Relaxed structures: In(101) on HfO2(−111) (baddeleyite structure)

The metal film is strained to fit the substrate, and the learned potential PET-MAD placed it. DFT then relaxed the substrate's upper half and the film's two nearest planes, with the rest of the film rigid.

The strained film alone (52 In atoms), relaxed in r2SCAN+rVV10:
52
Lattice="9.9241 6.5133 0 -10.1822 6.5133 0 0 0 30.1021" pbc="T T F"
In -3.604 2.482 16.291
In -0.267 2.416 16.518
In 7.069 6.167 16.456
In 2.781 3.036 16.593
In -2.157 5.027 16.585
In 0.819 5.7 16.591
In -7.069 6.486 16.564
In 3.814 6.514 16.587
In -2.197 8.051 16.598
In 3.547 9.919 16.617
In 0.655 9.082 16.686
In -4.453 10.047 16.657
In -0.138 12.326 16.745
In 1.41 1.234 19.137
In -4.082 2.772 19.227
In -0.928 3.8 19.238
In 2.191 4.691 19.232
In 5.227 5.754 19.218
In -3.366 6.287 19.152
In 8.24 6.881 19.233
In -0.279 7.274 19.205
In 2.763 8.196 19.163
In -5.665 8.561 19.159
In -2.596 9.813 19.207
In -6.358 5.19 19.251
In 0.447 10.775 19.293
In -2.182 2.102 21.716
In 0.891 3.104 21.716
In 3.965 4.106 21.716
In -4.552 4.607 21.716
In 7.038 5.109 21.716
In -1.478 5.609 21.716
In 1.595 6.612 21.716
In -6.921 7.112 21.716
In 4.669 7.614 21.716
In -3.848 8.115 21.716
In -0.774 9.117 21.716
In 2.299 10.119 21.716
In -0.071 12.624 21.716
In -0.314 1.407 24.416
In 2.76 2.409 24.416
In -2.684 3.912 24.416
In 0.39 4.914 24.416
In -8.127 5.415 24.416
In 3.463 5.916 24.416
In -5.053 6.417 24.416
In 6.537 6.918 24.416
In -1.98 7.419 24.416
In 1.094 8.421 24.416
In 4.167 9.423 24.416
In -4.349 9.924 24.416
In -1.276 10.926 24.416

The substrate's slab alone (36 Hf and 72 O atoms), relaxed in r2SCAN+rVV10:
108
Lattice="9.9241 6.5133 0 -10.1822 6.5133 0 0 0 30.1021" pbc="T T F"
O 1.703 1.589 5.5
O -1.777 8.103 5.5
O 4.925 8.103 5.5
O -2.051 2.442 5.941
O -5.531 8.955 5.941
O 1.171 8.955 5.941
O -3.516 5.781 6.031
O 3.186 5.781 6.031
O -0.294 12.294 6.031
Hf -0.054 1.502 6.378
O 0.093 3.618 6.381
Hf -3.534 8.015 6.378
Hf 3.168 8.015 6.378
O -3.387 10.131 6.381
O 3.315 10.131 6.381
Hf -1.897 4.388 6.647
Hf 4.805 4.388 6.647
Hf 1.325 10.902 6.647
O -7.236 5.974 6.684
O -0.534 5.974 6.684
O 6.168 5.974 6.684
Hf -5.298 5.097 6.925
Hf 1.404 5.097 6.925
Hf -7.126 8.026 6.936
Hf -0.423 8.026 6.936
Hf 6.279 8.026 6.936
Hf -2.076 11.61 6.925
O -3.848 3.661 7.435
O 2.854 3.661 7.435
O -0.626 10.174 7.435
O -5.13 7.061 7.64
O 1.572 7.061 7.64
O 8.274 7.061 7.64
O 1.117 1.445 7.983
O -2.363 7.959 7.983
O 4.339 7.959 7.983
O -1.662 4.091 8.615
O 5.04 4.091 8.615
O 1.56 10.605 8.615
O -5.583 4.788 8.985
O 1.119 4.788 8.985
O -2.361 11.302 8.985
O -6.85 8.24 9.221
O -0.148 8.24 9.221
O 6.554 8.24 9.221
Hf -3.614 3.913 9.527
Hf 3.088 3.913 9.527
Hf -0.392 10.426 9.527
O -3.41 5.942 9.63
O 3.292 5.942 9.63
O -0.188 12.456 9.63
Hf -5.354 6.828 9.787
Hf 1.348 6.828 9.787
Hf 8.05 6.828 9.787
Hf 1.358 0.984 9.957
Hf -2.122 7.497 9.957
Hf 4.58 7.497 9.957
O -0.588 1.893 10.105
O -4.068 8.407 10.105
O 2.634 8.407 10.105
Hf -0.399 3.93 10.23
Hf -3.879 10.444 10.23
Hf 2.823 10.444 10.23
O -7.306 6.084 10.524
O -0.604 6.084 10.524
O 6.098 6.084 10.524
O 1.585 3.031 10.762
O -1.895 9.545 10.762
O 4.807 9.545 10.762
O -2.34 3.739 11.138
O 4.362 3.738 11.138
O 0.882 10.252 11.138
O -5.107 6.378 11.766
O 1.595 6.378 11.766
O 8.297 6.378 11.766
O 1.143 0.753 12.1
O -2.337 7.266 12.1
O 4.365 7.266 12.1
O -0.149 4.163 12.325
O -3.629 10.677 12.325
O 3.073 10.677 12.325
Hf 1.307 2.723 12.814
Hf -7.043 6.307 12.821
Hf -0.341 6.307 12.821
Hf 6.361 6.307 12.821
Hf -2.173 9.236 12.814
Hf 4.529 9.236 12.814
Hf -2.098 3.433 13.105
Hf 4.604 3.433 13.105
O -6.939 8.36 13.067
O -0.237 8.36 13.067
O 6.465 8.36 13.067
Hf 1.124 9.947 13.105
O -4.087 4.203 13.366
O 2.615 4.203 13.366
Hf -3.934 6.32 13.368
Hf 2.768 6.32 13.368
Hf 9.47 6.32 13.368
O -0.865 10.716 13.366
O -0.474 2.035 13.71
O -3.955 8.548 13.71
O 2.748 8.548 13.71
O -1.943 5.381 13.814
O 4.759 5.381 13.814
O 1.279 11.894 13.814
O -5.691 6.234 14.253
O 1.012 6.234 14.253
O 7.714 6.234 14.253

The strained film alone (52 In atoms), relaxed in r2SCAN+rVV10:
52
Lattice="9.9241 6.5133 0 -10.1822 6.5133 0 0 0 30.1021" pbc="T T F"
In -0.238 2.153 16.735
In 2.835 3.155 16.735
In -5.681 3.656 16.735
In 5.909 4.157 16.735
In -2.608 4.658 16.735
In 0.466 5.66 16.735
In -8.051 6.161 16.735
In 3.539 6.662 16.735
In -4.977 7.163 16.735
In 6.612 7.664 16.735
In -1.904 8.165 16.735
In 1.169 9.167 16.735
In -1.2 11.672 16.735
In 1.595 1.479 19.316
In -3.848 2.982 19.316
In -0.774 3.984 19.316
In 2.299 4.986 19.316
In -6.217 5.487 19.316
In 5.372 5.988 19.316
In -3.144 6.489 19.316
In 8.446 6.99 19.316
In -0.071 7.491 19.316
In 3.003 8.493 19.316
In -5.514 8.994 19.316
In -2.44 9.996 19.316
In 0.633 10.998 19.316
In -1.969 2.296 21.807
In 1.104 3.297 21.807
In 4.178 4.3 21.807
In -4.339 4.801 21.807
In 7.251 5.302 21.807
In -1.266 5.803 21.807
In -9.782 6.304 21.807
In 1.808 6.805 21.807
In -6.709 7.306 21.807
In 4.881 7.807 21.807
In -3.635 8.308 21.807
In -0.562 9.31 21.807
In 2.512 10.312 21.807
In -0.101 1.6 24.506
In 2.972 2.602 24.506
In -2.471 4.105 24.506
In 0.603 5.107 24.506
In -7.914 5.608 24.506
In 3.676 6.109 24.506
In -4.84 6.61 24.506
In 6.75 7.111 24.506
In -1.767 7.612 24.506
In 1.307 8.614 24.506
In 4.38 9.616 24.506
In -4.136 10.117 24.506
In -1.063 11.119 24.506
